Relaxed surfaces of Si3Ge3Li6Rh4Pt8 (P-3m1)

Miller indices refer to the conventional cell with roughly a = 4.2 Å, c = 24.6 Å. A slab's termination, or an adsorbate's site, needn't be the most stable one. Unless it was free, the lattice is the bulk crystal's, which may come from another functional.

A (0001) slab (3 Ge, 6 Li, 8 Pt, 4 Rh and 3 Si atoms), relaxed in RPBE with the first 16 atoms held:
24
Lattice="4.1589 0 0 -2.0795 3.6017 0 0 0 38.4351" pbc="T T F"
Rh 2.079 1.201 11.393
Si 0 0 12.044
Rh 0 2.401 12.698
Li 2.079 1.201 14.138
Pt 0 2.401 15.409
Ge 0 0 16.245
Pt 2.079 1.201 17.066
Li 0 2.401 18.431
Pt 2.079 1.201 19.8
Ge 0 0 20.62
Pt 0 2.401 21.439
Li 2.079 1.201 22.809
Pt 0 2.401 24.174
Ge 0 0 24.994
Pt 2.079 1.201 25.831
Li 0 2.401 27.102
Pt 0 2.401 7.299
Si 0 0 7.949
Pt 2.079 1.201 8.665
Li 0 2.401 9.98
Rh 2.079 1.201 28.53
Si 0 0 29.246
Rh 0 2.401 29.812
Li 2.079 1.201 31.179

A (0001) slab with O added as an adsorbate (9 Ge, 18 Li, 1 O, 24 Pt, 12 Rh and 9 Si atoms), relaxed in RPBE with the first 60 atoms held:
73
Lattice="0 7.2035 0 -6.2384 3.6017 0 0 0 38.4351" pbc="T T F"
Pt -4.159 2.401 6.049
Pt 0 2.401 6.049
Pt -2.079 6.003 6.049
Si 0 0 6.699
Si -2.079 3.602 6.699
Si -4.159 7.203 6.699
Pt -2.079 1.201 7.415
Pt -4.159 4.802 7.415
Pt 0 4.802 7.415
Li -4.159 2.401 8.73
Li 0 2.401 8.73
Li -2.079 6.003 8.73
Rh -2.079 1.201 10.143
Rh -4.159 4.802 10.143
Rh 0 4.802 10.143
Si 0 0 10.794
Si -2.079 3.602 10.794
Si -4.159 7.203 10.794
Rh -4.159 2.401 11.448
Rh 0 2.401 11.448
Rh -2.079 6.003 11.448
Li -2.079 1.201 12.888
Li -4.159 4.802 12.888
Li 0 4.802 12.888
Pt -4.159 2.401 14.159
Pt 0 2.401 14.159
Pt -2.079 6.003 14.159
Ge 0 0 14.995
Ge -2.079 3.602 14.995
Ge -4.159 7.203 14.995
Pt -2.079 1.201 15.816
Pt -4.159 4.802 15.816
Pt 0 4.802 15.816
Li -4.159 2.401 17.181
Li 0 2.401 17.181
Li -2.079 6.003 17.181
Pt -2.079 1.201 18.55
Pt -4.159 4.802 18.55
Pt 0 4.802 18.55
Ge 0 0 19.37
Ge -2.079 3.602 19.37
Ge -4.159 7.203 19.37
Pt -4.159 2.401 20.189
Pt 0 2.401 20.189
Pt -2.079 6.003 20.189
Li -2.079 1.201 21.559
Li -4.159 4.802 21.559
Li 0 4.802 21.559
Pt -4.159 2.401 22.924
Pt 0 2.401 22.924
Pt -2.079 6.003 22.924
Ge 0 0 23.744
Ge -2.079 3.602 23.744
Ge -4.159 7.203 23.744
Pt -2.079 1.201 24.581
Pt -4.159 4.802 24.581
Pt 0 4.802 24.581
Li -4.159 2.401 25.852
Li 0 2.401 25.852
Li -2.079 6.003 25.852
Rh -1.894 1.094 27.284
Rh -4.344 4.695 27.284
Rh 0 5.016 27.284
Si -2.079 3.602 27.898
Si -4.159 7.203 27.898
Si 0 0 28.287
Rh -3.926 2.267 28.518
Rh 0 2.67 28.518
Rh -2.312 5.869 28.518
O 0 0 30.033
Li -1.69 0.976 30.063
Li -4.548 4.578 30.063
Li 0 5.252 30.063

A (0001) slab with O added as an adsorbate (9 Ge, 18 Li, 1 O, 24 Pt, 12 Rh and 9 Si atoms), relaxed in RPBE with the first 60 atoms held:
73
Lattice="0 7.2035 0 -6.2384 3.6017 0 0 0 38.4351" pbc="T T F"
Pt -4.159 2.401 6.049
Pt 0 2.401 6.049
Pt -2.079 6.003 6.049
Si 0 0 6.699
Si -2.079 3.602 6.699
Si -4.159 7.203 6.699
Pt -2.079 1.201 7.415
Pt -4.159 4.802 7.415
Pt 0 4.802 7.415
Li -4.159 2.401 8.73
Li 0 2.401 8.73
Li -2.079 6.003 8.73
Rh -2.079 1.201 10.143
Rh -4.159 4.802 10.143
Rh 0 4.802 10.143
Si 0 0 10.794
Si -2.079 3.602 10.794
Si -4.159 7.203 10.794
Rh -4.159 2.401 11.448
Rh 0 2.401 11.448
Rh -2.079 6.003 11.448
Li -2.079 1.201 12.888
Li -4.159 4.802 12.888
Li 0 4.802 12.888
Pt -4.159 2.401 14.159
Pt 0 2.401 14.159
Pt -2.079 6.003 14.159
Ge 0 0 14.995
Ge -2.079 3.602 14.995
Ge -4.159 7.203 14.995
Pt -2.079 1.201 15.816
Pt -4.159 4.802 15.816
Pt 0 4.802 15.816
Li -4.159 2.401 17.181
Li 0 2.401 17.181
Li -2.079 6.003 17.181
Pt -2.079 1.201 18.55
Pt -4.159 4.802 18.55
Pt 0 4.802 18.55
Ge 0 0 19.37
Ge -2.079 3.602 19.37
Ge -4.159 7.203 19.37
Pt -4.159 2.401 20.189
Pt 0 2.401 20.189
Pt -2.079 6.003 20.189
Li -2.079 1.201 21.559
Li -4.159 4.802 21.559
Li 0 4.802 21.559
Pt -4.159 2.401 22.924
Pt 0 2.401 22.924
Pt -2.079 6.003 22.924
Ge 0 0 23.744
Ge -2.079 3.602 23.744
Ge -4.159 7.203 23.744
Pt -2.079 1.201 24.581
Pt -4.159 4.802 24.581
Pt 0 4.802 24.581
Li -4.159 2.401 25.852
Li 0 2.401 25.852
Li -2.079 6.003 25.852
Rh -2.042 1.222 27.286
Rh -4.197 4.824 27.286
Rh 0 4.759 27.286
Si -2.133 3.632 27.897
Si 0 7.142 27.897
Si -4.106 7.234 27.897
Rh 0 2.401 28.521
Rh -4.159 2.401 28.555
Rh -2.079 6.003 28.555
Li -1.599 1.478 30.26
Li 0 4.247 30.26
Li -4.64 5.08 30.26
O 0 2.401 30.574

A (0001) slab with O added as an adsorbate (9 Ge, 18 Li, 1 O, 24 Pt, 12 Rh and 9 Si atoms), relaxed in RPBE with the first 60 atoms held:
73
Lattice="0 7.2035 0 -6.2384 3.6017 0 0 0 38.4351" pbc="T T F"
Pt -4.159 2.401 6.049
Pt 0 2.401 6.049
Pt -2.079 6.003 6.049
Si 0 0 6.699
Si -2.079 3.602 6.699
Si -4.159 7.203 6.699
Pt -2.079 1.201 7.415
Pt -4.159 4.802 7.415
Pt 0 4.802 7.415
Li -4.159 2.401 8.73
Li 0 2.401 8.73
Li -2.079 6.003 8.73
Rh -2.079 1.201 10.143
Rh -4.159 4.802 10.143
Rh 0 4.802 10.143
Si 0 0 10.794
Si -2.079 3.602 10.794
Si -4.159 7.203 10.794
Rh -4.159 2.401 11.448
Rh 0 2.401 11.448
Rh -2.079 6.003 11.448
Li -2.079 1.201 12.888
Li -4.159 4.802 12.888
Li 0 4.802 12.888
Pt -4.159 2.401 14.159
Pt 0 2.401 14.159
Pt -2.079 6.003 14.159
Ge 0 0 14.995
Ge -2.079 3.602 14.995
Ge -4.159 7.203 14.995
Pt -2.079 1.201 15.816
Pt -4.159 4.802 15.816
Pt 0 4.802 15.816
Li -4.159 2.401 17.181
Li 0 2.401 17.181
Li -2.079 6.003 17.181
Pt -2.079 1.201 18.55
Pt -4.159 4.802 18.55
Pt 0 4.802 18.55
Ge 0 0 19.37
Ge -2.079 3.602 19.37
Ge -4.159 7.203 19.37
Pt -4.159 2.401 20.189
Pt 0 2.401 20.189
Pt -2.079 6.003 20.189
Li -2.079 1.201 21.559
Li -4.159 4.802 21.559
Li 0 4.802 21.559
Pt -4.159 2.401 22.924
Pt 0 2.401 22.924
Pt -2.079 6.003 22.924
Ge 0 0 23.744
Ge -2.079 3.602 23.744
Ge -4.159 7.203 23.744
Pt -2.079 1.201 24.581
Pt -4.159 4.802 24.581
Pt 0 4.802 24.581
Li -4.159 2.401 25.852
Li 0 2.401 25.852
Li -2.079 6.003 25.852
Rh -2.036 1.175 27.282
Rh -4.305 4.702 27.272
Rh -6.224 8.581 27.272
Si -2.113 3.633 27.912
Si -4.203 7.217 27.912
Si -0.015 0.009 28.307
Rh -0.046 2.578 28.492
Rh -2.256 5.954 28.492
Rh -4.005 2.312 28.665
O -5.681 3.28 29.931
Li -1.927 1.112 29.983
Li -4.399 4.689 30.009
Li -0.022 5.067 30.009

A (0001) slab with CO added as an adsorbate (1 C, 9 Ge, 18 Li, 1 O, 24 Pt, 12 Rh and 9 Si atoms), relaxed in RPBE with the first 60 atoms held:
74
Lattice="0 7.2035 0 -6.2384 3.6017 0 0 0 38.4351" pbc="T T F"
Pt -4.159 2.401 6.049
Pt 0 2.401 6.049
Pt -2.079 6.003 6.049
Si 0 0 6.699
Si -2.079 3.602 6.699
Si -4.159 7.203 6.699
Pt -2.079 1.201 7.415
Pt -4.159 4.802 7.415
Pt 0 4.802 7.415
Li -4.159 2.401 8.73
Li 0 2.401 8.73
Li -2.079 6.003 8.73
Rh -2.079 1.201 10.143
Rh -4.159 4.802 10.143
Rh 0 4.802 10.143
Si 0 0 10.794
Si -2.079 3.602 10.794
Si -4.159 7.203 10.794
Rh -4.159 2.401 11.448
Rh 0 2.401 11.448
Rh -2.079 6.003 11.448
Li -2.079 1.201 12.888
Li -4.159 4.802 12.888
Li 0 4.802 12.888
Pt -4.159 2.401 14.159
Pt 0 2.401 14.159
Pt -2.079 6.003 14.159
Ge 0 0 14.995
Ge -2.079 3.602 14.995
Ge -4.159 7.203 14.995
Pt -2.079 1.201 15.816
Pt -4.159 4.802 15.816
Pt 0 4.802 15.816
Li -4.159 2.401 17.181
Li 0 2.401 17.181
Li -2.079 6.003 17.181
Pt -2.079 1.201 18.55
Pt -4.159 4.802 18.55
Pt 0 4.802 18.55
Ge 0 0 19.37
Ge -2.079 3.602 19.37
Ge -4.159 7.203 19.37
Pt -4.159 2.401 20.189
Pt 0 2.401 20.189
Pt -2.079 6.003 20.189
Li -2.079 1.201 21.559
Li -4.159 4.802 21.559
Li 0 4.802 21.559
Pt -4.159 2.401 22.924
Pt 0 2.401 22.924
Pt -2.079 6.003 22.924
Ge 0 0 23.744
Ge -2.079 3.602 23.744
Ge -4.159 7.203 23.744
Pt -2.079 1.201 24.581
Pt -4.159 4.802 24.581
Pt 0 4.802 24.581
Li -4.159 2.401 25.852
Li 0 2.401 25.852
Li -2.079 6.003 25.852
Rh -1.942 1.286 27.312
Rh -0.005 4.64 27.312
Rh -4.296 4.881 27.312
Si -2.119 3.624 28.029
Si -4.133 7.221 28.031
Si -0.002 7.172 28.032
Rh -2.08 6.009 28.44
Rh -4.164 9.602 28.44
Rh -0.003 2.403 29.024
Li -4.101 4.77 29.962
Li -0.007 4.87 29.964
Li -2.142 8.376 29.964
C -6.22 5.992 30.864
O -6.199 5.979 32.056

A (0001) slab (9 Ge, 18 Li, 24 Pt, 12 Rh and 9 Si atoms), relaxed in RPBE with the first 60 atoms held:
72
Lattice="0 7.2035 0 -6.2384 3.6017 0 0 0 38.4351" pbc="T T F"
Pt -4.159 2.401 6.049
Pt 0 2.401 6.049
Pt -2.079 6.003 6.049
Si 0 0 6.699
Si -2.079 3.602 6.699
Si -4.159 7.203 6.699
Pt -2.079 1.201 7.415
Pt -4.159 4.802 7.415
Pt 0 4.802 7.415
Li -4.159 2.401 8.73
Li 0 2.401 8.73
Li -2.079 6.003 8.73
Rh -2.079 1.201 10.143
Rh -4.159 4.802 10.143
Rh 0 4.802 10.143
Si 0 0 10.794
Si -2.079 3.602 10.794
Si -4.159 7.203 10.794
Rh -4.159 2.401 11.448
Rh 0 2.401 11.448
Rh -2.079 6.003 11.448
Li -2.079 1.201 12.888
Li -4.159 4.802 12.888
Li 0 4.802 12.888
Pt -4.159 2.401 14.159
Pt 0 2.401 14.159
Pt -2.079 6.003 14.159
Ge 0 0 14.995
Ge -2.079 3.602 14.995
Ge -4.159 7.203 14.995
Pt -2.079 1.201 15.816
Pt -4.159 4.802 15.816
Pt 0 4.802 15.816
Li -4.159 2.401 17.181
Li 0 2.401 17.181
Li -2.079 6.003 17.181
Pt -2.079 1.201 18.55
Pt -4.159 4.802 18.55
Pt 0 4.802 18.55
Ge 0 0 19.37
Ge -2.079 3.602 19.37
Ge -4.159 7.203 19.37
Pt -4.159 2.401 20.189
Pt 0 2.401 20.189
Pt -2.079 6.003 20.189
Li -2.079 1.201 21.559
Li -4.159 4.802 21.559
Li 0 4.802 21.559
Pt -4.159 2.401 22.924
Pt 0 2.401 22.924
Pt -2.079 6.003 22.924
Ge 0 0 23.744
Ge -2.079 3.602 23.744
Ge -4.159 7.203 23.744
Pt -2.079 1.201 24.581
Pt -4.159 4.802 24.581
Pt 0 4.802 24.581
Li -4.159 2.401 25.852
Li 0 2.401 25.852
Li -2.079 6.003 25.852
Rh -2.078 1.201 27.287
Rh -4.161 4.803 27.287
Rh 0 4.801 27.287
Si 0 0.002 27.997
Si -2.078 3.601 27.997
Si -4.161 7.203 27.997
Rh -4.159 2.401 28.563
Rh 0 2.401 28.57
Rh -2.08 6.003 28.563
Li -4.155 4.8 29.94
Li 0 4.806 29.94
Li -2.083 8.402 29.94
